Relaxed structures: P63/mmc TaS2(0001) on C2/c SrSiO3(10-1)

19 cells of TaS2(0001) on 2 of SrSiO3(10-1), with [8-1-70] along [010]; the film is strained by +4.4% and −1.7% in the plane and −0.9% along its normal. The learned potential PET-MAD placed the film on the substrate, for up to three pairs of terminations. DFT then relaxed up to 6 Å on each side of the interface, with the rest of the substrate held and the rest of the film rigid, and the same atoms of each slab alone.

The interface (144 O, 76 S, 48 Si, 48 Sr and 38 Ta atoms), relaxed in r2SCAN+rVV10:
354
Lattice="-14.2388 0 0 -7.1194 -13.0894 0 0 0 44.8" pbc="T T F"
O -18.706 -9.075 7.285
O -11.587 -9.075 7.285
O -13.34 -2.539 7.284
O -6.22 -2.539 7.284
Sr -19.761 -11.006 8.275
Sr -12.642 -11.006 8.275
Sr -12.271 -4.458 8.274
Sr -5.152 -4.458 8.274
Si -18.159 -8.253 8.5
Si -11.04 -8.253 8.5
Si -13.877 -1.709 8.499
Si -6.758 -1.709 8.499
O -16.5 -8.311 8.724
O -9.38 -8.311 8.724
O -8.417 -1.761 8.728
O -1.297 -1.761 8.728
O -11.391 -6.714 8.834
O -4.271 -6.714 8.834
O -13.519 -0.171 8.828
O -6.4 -0.171 8.828
O -14.754 -10.365 8.967
O -7.634 -10.365 8.967
O -10.158 -3.82 8.96
O -3.038 -3.82 8.96
Si -15.492 -9.172 9.708
Si -8.373 -9.172 9.708
Si -9.424 -2.628 9.708
Si -2.305 -2.628 9.708
Sr -15.905 -12.482 9.847
Sr -8.786 -12.482 9.847
Sr -16.134 -5.939 9.846
Sr -9.015 -5.939 9.846
O -18.759 -9.1 9.859
O -11.639 -9.1 9.859
O -13.276 -2.558 9.857
O -6.157 -2.558 9.857
O -18.433 -11.622 10.458
O -11.314 -11.622 10.458
O -13.6 -5.077 10.455
O -6.481 -5.077 10.455
O -14.731 -8.063 10.577
O -7.612 -8.063 10.577
O -10.189 -1.522 10.577
O -3.07 -1.522 10.577
O -16.455 -9.988 10.817
O -9.336 -9.988 10.817
O -15.58 -3.445 10.814
O -8.46 -3.445 10.814
Si -18.101 -10.137 10.971
Si -10.981 -10.137 10.971
Si -13.934 -3.593 10.969
Si -6.815 -3.593 10.969
Sr -12.579 -7.202 11.277
Sr -5.459 -7.202 11.277
Sr -12.34 -0.658 11.276
Sr -5.221 -0.658 11.276
O -14.881 -12.936 11.935
O -7.762 -12.936 11.935
O -17.157 -6.392 11.936
O -10.038 -6.392 11.936
O -18.464 -9.54 12.399
O -11.345 -9.54 12.399
O -13.573 -2.995 12.397
O -6.454 -2.995 12.397
Sr -15.957 -8.611 12.986
Sr -8.838 -8.611 12.986
Sr -8.961 -2.067 12.986
Sr -1.841 -2.067 12.986
Si -14.542 -12.214 13.311
Si -7.423 -12.214 13.311
Si -10.376 -5.669 13.311
Si -3.256 -5.669 13.311
O -20.006 -12.336 13.496
O -12.887 -12.336 13.496
O -12.031 -5.791 13.496
O -4.912 -5.791 13.496
O -14.915 -10.712 13.69
O -7.796 -10.712 13.69
O -13.779 -7.726 13.652
O -6.659 -7.726 13.652
O -10.003 -4.167 13.69
O -2.884 -4.167 13.69
O -11.139 -1.181 13.652
O -4.02 -1.181 13.652
Sr -19.578 -9.891 14.53
Sr -12.459 -9.891 14.53
O -16.857 -6.618 14.53
Si -13.047 -6.618 14.53
O -9.738 -6.618 14.53
Si -5.928 -6.618 14.53
Sr -12.459 -3.346 14.53
Sr -5.34 -3.346 14.53
Si -11.871 -0.074 14.53
O -8.061 -0.074 14.53
Si -4.751 -0.074 14.53
O -0.942 -0.074 14.53
O -18.258 -12.056 15.409
O -11.139 -12.056 15.409
O -17.122 -9.07 15.37
O -10.003 -9.07 15.37
O -13.779 -5.511 15.409
O -6.66 -5.511 15.409
O -14.915 -2.525 15.37
O -7.795 -2.525 15.37
O -12.031 -7.445 15.565
O -4.912 -7.445 15.565
O -12.887 -0.901 15.565
O -5.767 -0.901 15.565
Si -17.495 -7.567 15.749
Si -10.376 -7.567 15.749
Si -14.542 -1.023 15.749
Si -7.423 -1.023 15.749
Sr -16.08 -11.17 16.075
Sr -8.961 -11.17 16.075
Sr -15.957 -4.625 16.075
Sr -8.838 -4.625 16.075
O -13.582 -10.299 16.689
O -6.463 -10.299 16.689
O -11.336 -3.754 16.689
O -4.216 -3.754 16.689
O -17.142 -6.835 17.122
O -10.022 -6.835 17.122
O -7.776 -0.29 17.122
O -0.657 -0.29 17.122
Sr -19.517 -12.509 17.737
Sr -12.398 -12.509 17.737
Sr -12.52 -5.964 17.737
Sr -5.401 -5.964 17.737
Si -13.935 -9.567 18.062
Si -6.816 -9.567 18.062
Si -10.982 -3.022 18.062
Si -3.863 -3.022 18.062
O -15.591 -9.689 18.247
O -8.471 -9.689 18.247
O -9.327 -3.144 18.247
O -2.208 -3.144 18.247
O -17.339 -11.623 18.403
O -10.219 -11.623 18.403
O -13.563 -8.064 18.441
O -6.443 -8.064 18.441
O -14.699 -5.078 18.403
O -7.579 -5.078 18.403
O -11.355 -1.52 18.441
O -4.236 -1.52 18.441
Si -16.607 -10.516 19.281
O -13.297 -10.516 19.281
Si -9.488 -10.516 19.281
O -6.178 -10.516 19.281
Sr -16.019 -7.243 19.281
Sr -8.899 -7.243 19.281
Si -15.43 -3.971 19.281
O -11.621 -3.971 19.281
Si -8.311 -3.971 19.281
O -4.501 -3.971 19.281
Sr -8.899 -0.699 19.281
Sr -1.78 -0.699 19.281
O -20.682 -12.967 20.122
O -13.563 -12.967 20.122
O -11.355 -6.422 20.122
O -4.236 -6.422 20.122
O -17.339 -9.408 20.16
O -10.219 -9.408 20.16
O -14.699 -2.864 20.16
O -7.579 -2.864 20.16
O -15.591 -11.343 20.316
O -8.471 -11.343 20.316
O -16.446 -4.798 20.316
O -9.327 -4.798 20.316
Si -13.935 -11.465 20.5
Si -6.816 -11.465 20.5
Si -10.982 -4.92 20.5
Si -3.863 -4.92 20.5
Sr -12.399 -8.508 20.823
Sr -5.287 -8.509 20.826
Sr -12.521 -1.963 20.829
Sr -5.412 -1.98 20.867
O -14.855 -7.537 21.342
O -7.733 -7.506 21.334
O -10.109 -0.963 21.333
O -2.691 -1.1 21.668
O -13.573 -10.746 21.874
O -6.479 -10.733 21.875
O -11.327 -4.187 21.875
O -4.211 -4.191 21.881
Sr -16.142 -9.916 22.491
Sr -9.024 -9.945 22.509
Sr -15.9 -3.36 22.524
Sr -8.802 -3.393 22.528
Si -14.513 -6.943 22.777
Si -7.416 -6.948 22.788
Si -10.435 -0.384 22.778
O -12.873 -7.093 22.956
O -5.768 -7.094 22.968
O -12.08 -0.535 22.981
Si -3.191 -0.443 23.031
O -4.829 -0.667 23.064
O -18.292 -9.044 23.193
O -11.154 -9.034 23.187
O -13.787 -2.49 23.223
O -17.213 -11.996 23.307
O -14.866 -5.466 23.309
O -7.748 -5.477 23.347
O -6.618 -2.526 23.25
O -10.038 -12.02 23.481
O -8.076 -8.04 23.822
O -9.752 -1.449 23.835
O -15.18 -8 23.855
Sr -19.684 -11.164 23.985
Sr -12.557 -11.158 23.99
Sr -5.291 -4.696 23.973
Sr -12.351 -4.615 23.991
Si -11.9 -7.912 24.056
Si -4.798 -7.925 24.062
Si -13.044 -1.358 24.082
Si -5.9 -1.399 24.128
O -2.623 -1.352 24.349
O -14.907 -10.408 24.785
O -11.17 -6.717 24.799
O -4.043 -6.737 24.796
O -13.823 -0.185 24.821
O -6.634 -0.172 24.797
O -7.812 -10.382 24.881
O -9.995 -3.811 24.862
O -12.924 -8.774 25.027
O -5.828 -8.765 25.039
O -2.917 -3.885 24.989
O -12.002 -2.202 25.048
Si -14.578 -8.884 25.171
Si -7.487 -8.832 25.186
Si -10.342 -2.273 25.193
O -4.947 -2.242 25.22
Si -3.336 -2.419 25.395
Sr -15.861 -12.547 25.506
Sr -16.166 -6.122 25.512
Sr -9.133 -5.992 25.639
Sr -8.678 -12.415 25.702
O -15.182 -8.119 26.391
O -8.084 -8.004 26.368
O -9.764 -1.432 26.379
O -2.832 -1.811 26.873
S -10.508 -11.685 28.367
S -13.498 -10.341 28.429
S -16.873 -5.607 28.433
S -5.627 -4.194 28.408
S -14.182 -3.46 28.399
S -6.048 -0.68 28.375
S -7.425 -13.088 28.453
S -16.133 -12.394 28.545
S -19.09 -11.046 28.528
S -7.823 -9.658 28.5
S -10.825 -8.292 28.469
S -5.254 -7.588 28.482
S -13.813 -6.911 28.462
S -11.22 -4.849 28.484
S -8.652 -2.822 28.5
S -2.955 -2.045 28.531
S -11.626 -1.402 28.477
S -16.54 -9.009 28.566
S -8.222 -6.166 28.583
Ta -16.01 -3.861 29.935
Ta -5.051 -2.321 29.904
Ta -12.395 -11.98 29.96
Ta -9.706 -9.931 29.997
Ta -12.778 -8.526 29.994
Ta -15.687 -7.127 30.027
Ta -4.525 -5.776 30.014
Ta -13.172 -5.106 30.012
Ta -10.539 -2.974 30.037
Ta -13.492 -1.64 30.032
Ta -7.865 -1.01 30.007
Ta -2.214 -0.076 29.959
Ta -18.048 -12.739 30.057
Ta -6.794 -11.246 30.061
Ta -15.326 -10.553 30.052
Ta -18.439 -9.178 30.083
Ta -7.098 -7.874 30.067
Ta -10.153 -6.478 30.051
Ta -7.474 -4.294 30.075
S -2.976 -2.092 31.219
S -16.107 -12.423 31.531
S -10.525 -11.722 31.51
S -10.847 -8.325 31.533
S -16.854 -5.548 31.526
S -11.248 -4.843 31.539
S -5.551 -4.122 31.546
S -14.24 -3.463 31.539
S -5.979 -0.696 31.51
S -0.376 -0.032 31.544
S -19.092 -11.057 31.573
S -13.438 -10.362 31.551
S -7.875 -9.653 31.605
S -16.486 -8.967 31.578
S -5.238 -7.539 31.61
S -13.819 -6.927 31.574
S -8.239 -6.197 31.563
S -8.648 -2.768 31.594
S -11.64 -1.415 31.62
S -19.78 -12.849 34.521
S -14.159 -12.16 34.521
S -8.539 -11.471 34.521
S -17.157 -10.782 34.521
S -11.536 -10.093 34.521
S -5.916 -9.405 34.521
S -14.534 -8.716 34.521
S -8.914 -8.027 34.521
S -17.532 -7.338 34.521
S -11.911 -6.649 34.521
S -6.291 -5.96 34.521
S -14.909 -5.271 34.521
S -9.288 -4.582 34.521
S -3.668 -3.893 34.521
S -12.286 -3.204 34.521
S -6.665 -2.515 34.521
S -1.045 -1.826 34.521
S -9.663 -1.137 34.521
S -4.042 -0.449 34.521
Ta -17.886 -12.615 36.051
Ta -12.265 -11.926 36.051
Ta -6.645 -11.237 36.051
Ta -15.263 -10.548 36.051
Ta -9.642 -9.859 36.051
Ta -18.261 -9.17 36.051
Ta -12.64 -8.481 36.051
Ta -7.019 -7.792 36.051
Ta -15.638 -7.104 36.051
Ta -10.017 -6.415 36.051
Ta -4.396 -5.726 36.051
Ta -13.015 -5.037 36.051
Ta -7.394 -4.348 36.051
Ta -16.012 -3.659 36.051
Ta -10.392 -2.97 36.051
Ta -4.771 -2.281 36.051
Ta -13.389 -1.592 36.051
Ta -7.769 -0.903 36.051
Ta -2.148 -0.214 36.051
S -19.782 -12.85 37.596
S -14.161 -12.162 37.596
S -8.541 -11.473 37.596
S -17.159 -10.784 37.596
S -11.539 -10.095 37.596
S -5.918 -9.406 37.596
S -14.536 -8.717 37.596
S -8.915 -8.028 37.596
S -17.534 -7.339 37.596
S -11.913 -6.65 37.596
S -6.293 -5.961 37.596
S -14.911 -5.272 37.596
S -9.29 -4.583 37.596
S -3.67 -3.894 37.596
S -12.288 -3.205 37.596
S -6.667 -2.517 37.596
S -1.047 -1.828 37.596
S -9.665 -1.139 37.596
S -4.044 -0.45 37.596

The strained slab of P63/mmc TaS2(0001) alone (76 S and 38 Ta atoms), relaxed in r2SCAN+rVV10:
114
Lattice="-14.2388 0 0 -7.1194 -13.0894 0 0 0 22.4" pbc="T T F"
S -7.501 -13.083 6.636
S -16.119 -12.395 6.636
S -10.498 -11.707 6.636
S -19.117 -11.017 6.636
S -13.497 -10.328 6.636
S -7.876 -9.639 6.637
S -16.493 -8.95 6.636
S -10.873 -8.261 6.636
S -5.252 -7.573 6.636
S -13.87 -6.884 6.637
S -8.25 -6.194 6.637
S -16.868 -5.505 6.637
S -11.247 -4.817 6.636
S -5.627 -4.128 6.636
S -14.245 -3.439 6.636
S -8.625 -2.75 6.636
S -3.005 -2.061 6.637
S -11.622 -1.372 6.636
S -6.001 -0.682 6.636
Ta -18.016 -12.631 8.18
Ta -12.394 -11.942 8.181
Ta -6.773 -11.255 8.18
Ta -15.393 -10.566 8.181
Ta -9.773 -9.877 8.18
Ta -18.389 -9.188 8.18
Ta -12.768 -8.499 8.181
Ta -7.148 -7.81 8.18
Ta -15.767 -7.121 8.181
Ta -10.147 -6.432 8.18
Ta -4.526 -5.744 8.181
Ta -13.144 -5.055 8.181
Ta -7.522 -4.365 8.181
Ta -16.14 -3.676 8.181
Ta -10.521 -2.988 8.18
Ta -4.902 -2.299 8.181
Ta -13.519 -1.609 8.18
Ta -7.897 -0.921 8.18
Ta -2.277 -0.233 8.18
S -7.5 -13.086 9.716
S -16.118 -12.398 9.716
S -10.497 -11.709 9.716
S -19.116 -11.019 9.717
S -13.496 -10.33 9.716
S -7.875 -9.641 9.715
S -16.493 -8.952 9.716
S -10.872 -8.263 9.717
S -5.252 -7.575 9.716
S -13.87 -6.886 9.716
S -8.249 -6.196 9.716
S -16.867 -5.507 9.716
S -11.247 -4.819 9.716
S -5.626 -4.13 9.717
S -14.244 -3.441 9.716
S -8.624 -2.752 9.716
S -3.004 -2.063 9.716
S -11.621 -1.374 9.716
S -6.001 -0.684 9.716
S -19.743 -12.828 12.668
S -14.122 -12.139 12.668
S -8.502 -11.45 12.668
S -17.12 -10.761 12.668
S -11.499 -10.072 12.668
S -5.879 -9.383 12.668
S -14.497 -8.695 12.668
S -8.877 -8.006 12.668
S -17.495 -7.317 12.668
S -11.874 -6.628 12.668
S -6.254 -5.939 12.668
S -14.872 -5.25 12.668
S -9.251 -4.561 12.668
S -3.631 -3.872 12.668
S -12.249 -3.183 12.668
S -6.628 -2.494 12.668
S -1.008 -1.805 12.668
S -9.626 -1.117 12.668
S -4.005 -0.428 12.668
Ta -17.849 -12.594 14.198
Ta -12.228 -11.905 14.198
Ta -6.608 -11.216 14.198
Ta -15.226 -10.527 14.198
Ta -9.605 -9.838 14.198
Ta -18.224 -9.149 14.198
Ta -12.603 -8.46 14.198
Ta -6.982 -7.771 14.198
Ta -15.601 -7.082 14.198
Ta -9.98 -6.394 14.198
Ta -4.359 -5.705 14.198
Ta -12.978 -5.016 14.198
Ta -7.357 -4.327 14.198
Ta -15.975 -3.638 14.198
Ta -10.355 -2.949 14.198
Ta -4.734 -2.26 14.198
Ta -13.352 -1.571 14.198
Ta -7.732 -0.882 14.198
Ta -2.111 -0.193 14.198
S -19.745 -12.829 15.743
S -14.124 -12.14 15.743
S -8.504 -11.452 15.743
S -17.122 -10.763 15.743
S -11.502 -10.074 15.743
S -5.881 -9.385 15.743
S -14.499 -8.696 15.743
S -8.878 -8.007 15.743
S -17.497 -7.318 15.743
S -11.876 -6.629 15.743
S -6.256 -5.94 15.743
S -14.874 -5.251 15.743
S -9.253 -4.562 15.743
S -3.633 -3.874 15.743
S -12.251 -3.184 15.743
S -6.63 -2.496 15.743
S -1.01 -1.807 15.743
S -9.628 -1.118 15.743
S -4.007 -0.429 15.743
